Relaxed structures from a DFT study of the aqueous cleavage of the Ge-Si bond of Ge(OSiH3)2(SiH3)-SiH3 (a cluster model of SiGe under its native oxide) by F⁻; 3 further explicit waters

They can include metastable forms and fragments. Learned potentials proposed many of the starting structures.

The reactants' complex (1 F, 1 Ge, 18 H, 5 O and 4 Si atoms, charge -1, singlet), relaxed in B3LYP-D4 in a continuum of water:
29
pbc="F F F"
Si -1.605 0.504 1.937
O -1.593 0.744 0.317
Ge -0.496 0.295 -1.069
Si -0.729 -2.022 -1.6
O -1.505 1.119 -2.395
Si -2.324 2.536 -2.377
Si 1.503 1.605 -0.959
F 0.847 -0.842 0.707
O 0.389 -3.037 2.116
O 3.083 -2.026 -0.138
O 2.364 0.144 2.65
H -1.689 -0.931 2.303
H -2.827 1.178 2.452
H -0.432 1.112 2.614
H 0.595 -2.642 -1.84
H -1.56 -2.175 -2.823
H -1.41 -2.699 -0.47
H -1.593 3.575 -1.601
H -3.678 2.387 -1.781
H -2.482 3.011 -3.776
H 1.608 2.222 0.386
H 1.452 2.687 -1.978
H 2.694 0.762 -1.221
H 0.522 -2.209 1.59
H -0.506 -2.947 2.475
H 2.251 -1.573 0.141
H 3.526 -1.383 -0.711
H 1.823 0.798 3.116
H 1.773 -0.193 1.932

The products' complex (1 F, 1 Ge, 18 H, 5 O and 4 Si atoms, charge -1, singlet), relaxed in B3LYP-D4 in a continuum of water:
29
pbc="F F F"
Si 1.661 1.977 2.477
O 0.815 0.579 2.432
Ge 0.413 -0.531 1.001
Si -1.799 -1.233 1.524
O 0.79 0.716 -0.252
Si 1.282 0.595 -1.814
Si -1.946 2.503 -0.394
F -0.055 -1.79 -0.762
O 1.843 -1.603 1.252
O 1.803 -3.595 -0.863
O -2.095 -1.615 -2.437
H 0.916 3.112 1.873
H 1.917 2.311 3.904
H 2.976 1.871 1.788
H -1.803 -2.712 1.62
H -2.223 -0.652 2.822
H -2.723 -0.789 0.458
H 0.159 0.389 -2.759
H 1.923 1.894 -2.151
H 2.288 -0.479 -2.009
H -0.801 3.345 -0.812
H -1.746 2.014 0.99
H -3.186 3.322 -0.434
H -1.33 -1.666 -1.811
H 1.903 -2.324 0.592
H 1.046 -2.967 -0.991
H -2.103 1.359 -1.322
H -2.38 -0.691 -2.387
H 2.454 -3.34 -1.534

An intermediate (1 F, 1 Ge, 18 H, 5 O and 4 Si atoms, charge -1, singlet), relaxed in B3LYP-D4 in a continuum of water:
29
pbc="F F F"
Si -1.419 0.96 1.432
O 0.093 1.391 0.965
Ge 1.291 0.675 -0.213
Si 0.787 1.253 -2.474
O 2.649 1.906 0.18
Si 3.082 2.559 1.615
Si 2.184 -1.383 0.618
F -0.491 -0.795 -0.671
O -2.609 -0.538 -2.176
O -1.304 -2.998 0.471
O -3.812 -2.648 -0.756
H -2.424 1.086 0.348
H -1.798 1.92 2.505
H -1.484 -0.404 2.012
H -0.571 1.851 -2.516
H 1.763 2.248 -2.99
H 0.828 0.049 -3.339
H 4.493 3.017 1.527
H 2.241 3.731 1.977
H 2.979 1.566 2.721
H 3.583 -1.192 1.084
H 2.173 -2.416 -0.447
H 1.36 -1.843 1.763
H -2.998 0.322 -1.957
H -1.789 -0.591 -1.613
H -1.331 -2.818 1.422
H -0.959 -2.155 0.067
H -3.52 -1.887 -1.306
H -2.999 -2.868 -0.25

An intermediate (1 F, 1 Ge, 18 H, 5 O and 4 Si atoms, charge -1, singlet), relaxed in B3LYP-D4 in a continuum of water:
29
pbc="F F F"
Si -1.058 -3.162 -1.72
O -1.518 -2.295 -0.392
Ge -0.825 -1.157 0.788
Si 1.475 -1.403 1.401
O -1.463 0.442 0.297
Si -2.292 0.974 -1.04
Si 1.515 0.375 -1.996
F -1.886 -1.485 2.193
O -0.273 2.498 1.783
O 0.654 0.988 3.866
O 1.531 3.196 -0.184
H 0.349 -3.613 -1.599
H -1.95 -4.345 -1.794
H -1.216 -2.352 -2.95
H 2.138 -0.105 1.175
H 1.996 -2.47 0.521
H 1.514 -1.821 2.819
H -3.728 0.624 -0.913
H -2.14 2.445 -1.079
H -1.752 0.368 -2.277
H 0.747 -0.741 -1.271
H 2.834 -0.397 -2.075
H 1.018 0.012 -3.394
H 0.397 2.79 1.119
H -0.768 1.797 1.311
H 1.181 3.92 -0.727
H 1.621 0.961 3.825
H 1.514 2.396 -0.794
H 0.385 1.562 3.106

An intermediate (1 F, 1 Ge, 18 H, 5 O and 4 Si atoms, charge -1, singlet), relaxed in B3LYP-D4 in a continuum of water:
29
pbc="F F F"
Si -1.704 -1.982 -1.22
O -1.019 -0.585 -0.678
Ge -0.034 -0.278 0.796
Si -0.744 0.884 2.76
O 1.653 -0.905 0.543
Si 2.426 -2.096 1.4
Si -1.973 3.429 0.108
F -0.552 -1.962 1.522
O 2.202 -1.257 -2.175
O 1.176 1.2 -2.724
O 0.6 1.472 -0.113
H -0.716 -3.087 -1.302
H -2.847 -2.413 -0.376
H -2.209 -1.695 -2.586
H -2.206 1.09 2.649
H -0.441 0.012 3.92
H -0.03 2.174 2.884
H 2.179 -1.952 2.854
H 2.013 -3.448 0.955
H 3.875 -1.93 1.129
H -2.24 4.455 -0.99
H -2.228 4.344 1.301
H -3.34 2.753 0.081
H 1.991 -1.152 -1.22
H 1.668 -2.011 -2.468
H 0.803 1.38 -1.09
H 1.528 0.276 -2.675
H -0.181 2.155 -0.06
H 0.349 1.131 -3.226

A reactant or product on its own (1 F, 1 Ge, 9 H, 2 O and 3 Si atoms, singlet), relaxed in B3LYP-D4 in a continuum of water:
16
pbc="F F F"
F 2.134 -0.015 -0.645
Ge 0.385 -0.39 -0.652
Si -0.372 -1.177 -2.78
O 0.231 -1.549 0.689
Si -0.27 -1.458 2.265
O -0.34 1.118 -0.052
Si 0.151 2.603 0.483
H 0.344 -2.445 -3.038
H -0.032 -0.125 -3.76
H -1.832 -1.372 -2.646
H 0.462 -0.388 2.986
H -1.725 -1.179 2.33
H 0.017 -2.771 2.886
H -1.065 3.341 0.898
H 1.071 2.462 1.638
H 0.841 3.344 -0.601
